Relaxed point defects in Lu3TaO7 (C2221)

Each is one defect in a periodic cell, named by the atoms that it adds and removes. Nearby atoms may have rearranged, and its site needn't be the most stable one. Unless it was free, the lattice is the bulk crystal's, which may come from another functional.

Ta in place of one O atom (Lu18O41Ta7, charge -1), loosely relaxed in r2SCAN:
66
Lattice="3.7185 -5.1627 -7.3057 3.7185 5.1627 -7.3057 7.4371 0 7.3057" pbc="T T T"
Lu 7.383 0.103 -10.9
O 7.531 -1.38 -9.259
Lu 5.48 -2.386 -9.19
Lu 5.707 2.78 -9.207
O 11.136 -0.754 -9.148
O 7.389 1.427 -9.024
O 6.007 -3.85 -7.596
O 4.903 1.545 -7.554
O 9.611 1.287 -7.485
O 5.514 -1.201 -7.287
Lu 7.611 -0.091 -7.296
Ta 11.085 0.006 -7.324
O 9.577 -1.308 -7.128
O 6.003 3.925 -7.093
Ta 3.866 -0.001 -6.963
Lu 5.485 2.367 -5.562
O 3.788 -3.806 -5.54
Lu 9.159 -2.755 -5.476
Lu 5.61 -2.49 -5.545
O 7.5 1.337 -5.492
O 3.814 3.836 -5.474
O 7.479 -1.427 -5.421
O 11.126 0.625 -5.441
Lu 9.465 2.411 -5.399
O 2.353 -1.489 -4.017
Ta 3.866 -0.029 -4.041
O 6.139 3.792 -4.01
O 9.829 -1.341 -3.927
O 12.752 -1.231 -3.786
O 8.971 3.924 -3.834
Ta 7.387 -5.133 -3.715
O 5.402 -1.351 -3.731
Lu 7.185 -0.012 -3.679
O 2.096 1.169 -3.674
O 5.278 1.312 -3.555
Ta 11.151 -0.009 -3.484
O 8.872 -3.804 -3.359
O 12.76 1.228 -3.444
O 5.878 -3.97 -3.339
O 9.901 1.417 -3.27
Lu 5.748 2.786 -1.972
O 3.732 -0.755 -1.891
O 7.465 1.444 -1.921
Lu 5.419 -2.421 -1.789
Lu 9.422 -2.309 -1.755
O 7.425 -1.33 -1.806
O 11.152 3.859 -1.766
O 11.146 -3.682 -1.733
O 11.141 -0.766 -1.736
Lu 9.191 2.716 -1.659
O 8.714 -3.826 -0.331
O 5.232 1.315 -0.346
Lu 7.167 0.11 -0.153
Ta 3.76 0.005 -0.141
Lu 0.411 0.021 0.014
O 9.429 1.156 0.064
O 9.744 -1.448 0.335
O 5.232 -1.258 0.28
O 8.8 3.86 0.27
Lu 9.159 -3.061 1.774
O 3.786 0.75 1.786
O 7.531 -1.544 1.862
Ta 9.186 -0.108 1.86
O 7.374 1.272 1.868
Lu 9.509 2.694 1.875
Lu 7.043 0.11 3.859

Ta in place of one O atom (Lu18O41Ta7, charge -3), loosely relaxed in r2SCAN:
66
Lattice="3.7185 -5.1627 -7.3057 3.7185 5.1627 -7.3057 7.4371 0 7.3057" pbc="T T T"
Lu 7.421 0.105 -10.861
Ta 11.189 0.065 -10.744
Lu 5.545 -2.391 -9.281
O 7.485 -1.295 -9.208
Lu 5.695 2.718 -9.083
O 7.458 1.447 -9.017
Ta 11.251 0.131 -7.516
O 5.654 -3.907 -7.432
O 5.345 1.239 -7.419
O 9.801 1.448 -7.448
Lu 7.296 -0.01 -7.26
Ta 3.735 -2.681 -7.14
O 5.509 -1.353 -7.143
O 9.737 -1.208 -7.121
Ta 3.787 -0.098 -7.145
O 5.775 3.86 -7.116
Lu 9.229 -2.712 -5.624
O 11.193 0.729 -5.487
O 3.741 0.996 -5.472
O 7.539 -1.376 -5.373
O 7.431 1.362 -5.424
Lu 5.476 2.45 -5.422
Lu 9.376 2.41 -5.428
Lu 5.892 -2.754 -5.297
O 3.737 3.844 -5.334
O 9.827 -1.412 -3.868
O 12.644 -1.324 -3.907
Ta 3.661 -0.175 -3.872
O 6.099 3.815 -3.864
O 5.321 -1.296 -3.753
O 1.995 -1.229 -3.794
O 9.009 3.897 -3.78
O 9.061 -3.91 -3.701
Ta 11.138 -0.059 -3.654
Lu 7.157 0.052 -3.59
O 5.238 1.213 -3.459
O 5.795 -3.944 -3.4
O 12.817 1.244 -3.449
O 2.37 1.298 -3.431
O 9.734 1.287 -3.392
Lu 9.132 -2.649 -1.956
O 11.118 -3.595 -1.904
O 3.644 -0.764 -1.869
Lu 5.686 2.734 -1.876
O 7.365 -1.333 -1.83
O 11.36 -0.52 -1.792
O 7.404 1.365 -1.768
Lu 9.17 2.674 -1.794
O 11.129 3.748 -1.846
O 7.447 4.101 -1.798
Lu 5.408 -2.368 -1.705
O 4.865 1.437 -0.316
O 9.659 1.245 -0.178
O 9.221 -3.877 -0.061
O 9.494 -1.327 0.001
Ta 3.55 0.04 -0.001
Lu 7.783 -0.004 -0.036
Lu 11.118 4.847 0.064
O 9.015 3.882 0.208
O 4.879 -1.346 0.342
O 7.35 -1.369 1.749
O 7.487 1.371 1.757
Lu 9.439 2.426 1.838
O 3.645 0.692 1.87
Lu 9.001 -2.734 1.98
Lu 7.277 -0.032 3.604

Ta in place of one O atom (Lu18O41Ta7, charge +2, atomic moments summing to 0.7 μB), loosely relaxed in r2SCAN:
66
Lattice="3.7185 -5.1627 -7.3057 3.7185 5.1627 -7.3057 7.4371 0 7.3057" pbc="T T T"
Lu 7.409 0.08 -10.879
O 7.513 -1.352 -9.194
O 11.134 -0.72 -9.171
Lu 5.69 2.789 -9.223
Lu 5.469 -2.275 -9.07
O 7.374 1.438 -8.993
O 5.982 -3.842 -7.586
O 4.774 1.596 -7.565
O 9.656 1.302 -7.495
Lu 7.675 -0.073 -7.272
Ta 11.123 0.004 -7.324
O 9.61 -1.303 -7.118
O 5.516 -1.185 -7.149
O 5.98 3.925 -7.113
Ta 3.957 0.001 -6.92
Lu 5.509 2.411 -5.559
O 3.848 -3.832 -5.513
Lu 5.777 -2.71 -5.494
Lu 9.179 -2.726 -5.475
O 7.506 1.369 -5.494
O 3.782 3.811 -5.486
O 7.527 -1.422 -5.393
O 11.168 0.585 -5.445
Lu 9.461 2.399 -5.43
O 2.402 -1.47 -4.104
Ta 3.959 -0.03 -4.068
O 6.085 3.83 -3.993
O 9.882 -1.385 -3.892
O 2.078 1.011 -3.901
O 8.987 3.947 -3.851
O 5.39 -1.34 -3.818
Ta 7.372 -5.125 -3.72
O 12.748 -1.274 -3.741
Lu 7.247 0.002 -3.704
Ta 11.16 -0.008 -3.478
O 5.23 1.339 -3.526
O 5.874 -3.93 -3.385
O 12.766 1.227 -3.444
O 8.821 -3.77 -3.3
O 9.854 1.392 -3.332
Lu 5.729 2.829 -1.952
O 3.717 -0.745 -1.923
O 7.465 1.476 -1.912
Lu 5.406 -2.432 -1.804
O 7.403 -1.305 -1.814
Lu 9.166 2.805 -1.813
O 11.137 3.907 -1.809
O 11.169 -3.604 -1.73
Lu 9.413 -2.263 -1.707
O 11.15 -0.706 -1.691
O 5.172 1.344 -0.379
O 8.823 -3.876 -0.304
Lu 6.995 0.153 -0.265
Ta 3.72 -0.001 -0.17
Lu 0.373 0.015 0.015
O 8.765 3.759 0.2
O 5.212 -1.237 0.264
O 9.421 0.983 0.283
O 9.882 -1.454 0.447
O 7.596 -1.566 1.721
Lu 9.243 -3.144 1.779
Ta 9.02 -0.211 1.849
O 3.774 0.792 1.781
O 7.332 1.09 1.877
Lu 9.468 2.718 1.869
Lu 6.942 0.246 3.985

Ta in place of one O atom (Lu18O41Ta7, charge +4, atomic moments summing to 0.7 μB), loosely relaxed in r2SCAN:
66
Lattice="3.7185 -5.1627 -7.3057 3.7185 5.1627 -7.3057 7.4371 0 7.3057" pbc="T T T"
Lu 7.717 0.106 -10.909
O 7.471 -1.279 -9.198
O 11.143 -0.708 -9.189
Lu 5.693 2.777 -9.203
Lu 5.499 -2.276 -9.098
O 7.42 1.49 -9.02
O 5.993 -3.809 -7.571
O 9.736 1.328 -7.521
O 4.734 1.614 -7.45
Lu 7.677 -0.036 -7.292
Ta 11.146 -0.032 -7.325
O 9.594 -1.279 -7.151
O 5.491 -1.163 -7.134
Ta 3.944 -0.029 -7.074
O 5.979 3.944 -7.122
O 3.91 -3.811 -5.471
Lu 5.825 -2.691 -5.485
Lu 9.223 -2.707 -5.496
O 7.554 -1.431 -5.481
O 7.482 1.387 -5.484
Lu 9.461 2.411 -5.478
Lu 5.556 2.527 -5.519
O 3.728 3.847 -5.508
O 11.155 0.548 -5.439
O 2.462 -1.514 -4.077
O 5.974 3.971 -3.952
Ta 3.954 -0.053 -3.852
O 2.015 0.938 -3.924
O 8.963 3.943 -3.898
O 12.451 -1.447 -3.801
O 9.65 -1.315 -3.809
O 5.486 -1.175 -3.829
Ta 7.449 -5.09 -3.7
Lu 7.708 -0.092 -3.709
O 4.711 1.622 -3.595
Ta 11.132 -0.028 -3.513
O 5.963 -3.819 -3.407
O 12.67 1.182 -3.358
O 9.698 1.311 -3.393
O 8.865 -3.792 -3.275
O 7.369 1.477 -2.021
O 3.705 -0.717 -1.927
Lu 9.121 2.793 -1.87
Lu 5.676 2.861 -1.941
O 11.218 -3.616 -1.762
Lu 5.462 -2.387 -1.794
O 7.474 -1.324 -1.759
O 11.106 3.87 -1.807
O 11.106 -0.708 -1.667
Lu 9.428 -2.348 -1.63
O 5.148 1.368 -0.41
Lu 7 0.204 -0.315
O 9.009 -4.055 -0.216
Ta 3.721 0.038 -0.115
Lu 0.326 0.07 -0.006
O 5.23 -1.207 0.245
O 8.616 3.589 0.184
O 9.44 0.912 0.269
O 9.936 -1.535 0.498
O 7.648 -1.625 1.807
Ta 9.044 -0.274 1.845
O 3.816 0.798 1.779
O 7.34 1.021 1.825
Lu 9.457 2.684 1.848
Lu 9.278 -3.218 1.857
Lu 7.005 0.215 3.971

Ta in place of one O atom (Lu18O41Ta7, charge +6, atomic moments summing to 0.6 μB), loosely relaxed in r2SCAN:
66
Lattice="3.7185 -5.1627 -7.3057 3.7185 5.1627 -7.3057 7.4371 0 7.3057" pbc="T T T"
Lu 7.718 0.106 -10.901
O 7.463 -1.291 -9.189
O 11.143 -0.717 -9.195
Lu 5.669 2.74 -9.171
Lu 5.516 -2.296 -9.098
O 7.414 1.482 -9.028
O 5.994 -3.804 -7.564
O 9.725 1.311 -7.517
Ta 11.153 -0.046 -7.353
O 4.817 1.565 -7.395
Ta 3.922 -0.053 -7.29
Lu 7.696 -0.03 -7.289
O 9.609 -1.291 -7.154
O 5.44 -1.147 -7.094
O 5.972 3.953 -7.132
O 3.909 -3.817 -5.469
Lu 5.813 -2.691 -5.479
Lu 9.229 -2.682 -5.493
O 7.551 -1.431 -5.486
O 11.16 0.573 -5.468
O 7.484 1.389 -5.484
Lu 9.443 2.417 -5.479
Lu 5.584 2.565 -5.507
O 3.743 3.847 -5.507
O 2.481 -1.497 -4.098
O 2.096 0.95 -3.968
O 5.42 -1.138 -3.904
O 5.967 3.99 -3.941
O 8.955 3.956 -3.911
O 12.434 -1.452 -3.78
O 9.644 -1.313 -3.817
Ta 7.44 -5.082 -3.675
Lu 7.711 -0.073 -3.717
Ta 3.914 -0.079 -3.62
Ta 11.121 -0.013 -3.624
O 4.764 1.574 -3.646
O 5.967 -3.798 -3.412
O 12.649 1.188 -3.362
O 9.692 1.311 -3.403
O 8.865 -3.791 -3.269
O 7.378 1.477 -2.006
O 3.687 -0.739 -1.87
Lu 9.118 2.804 -1.897
Lu 5.672 2.854 -1.946
O 11.217 -3.605 -1.776
Lu 5.47 -2.431 -1.769
O 7.451 -1.325 -1.774
O 11.11 3.86 -1.811
Lu 9.392 -2.374 -1.654
O 11.051 -0.693 -1.713
O 5.12 1.348 -0.449
Lu 6.965 0.196 -0.333
O 9.009 -4.044 -0.216
Lu 0.317 0.072 -0.012
Ta 3.713 0.057 0.004
O 8.625 3.592 0.175
O 5.222 -1.209 0.254
O 9.556 0.94 0.358
O 9.959 -1.505 0.53
O 7.662 -1.615 1.811
O 3.826 0.83 1.802
O 7.381 0.982 1.819
Lu 9.303 -3.233 1.854
Ta 9.022 -0.29 1.85
Lu 9.468 2.717 1.854
Lu 6.985 0.207 3.982
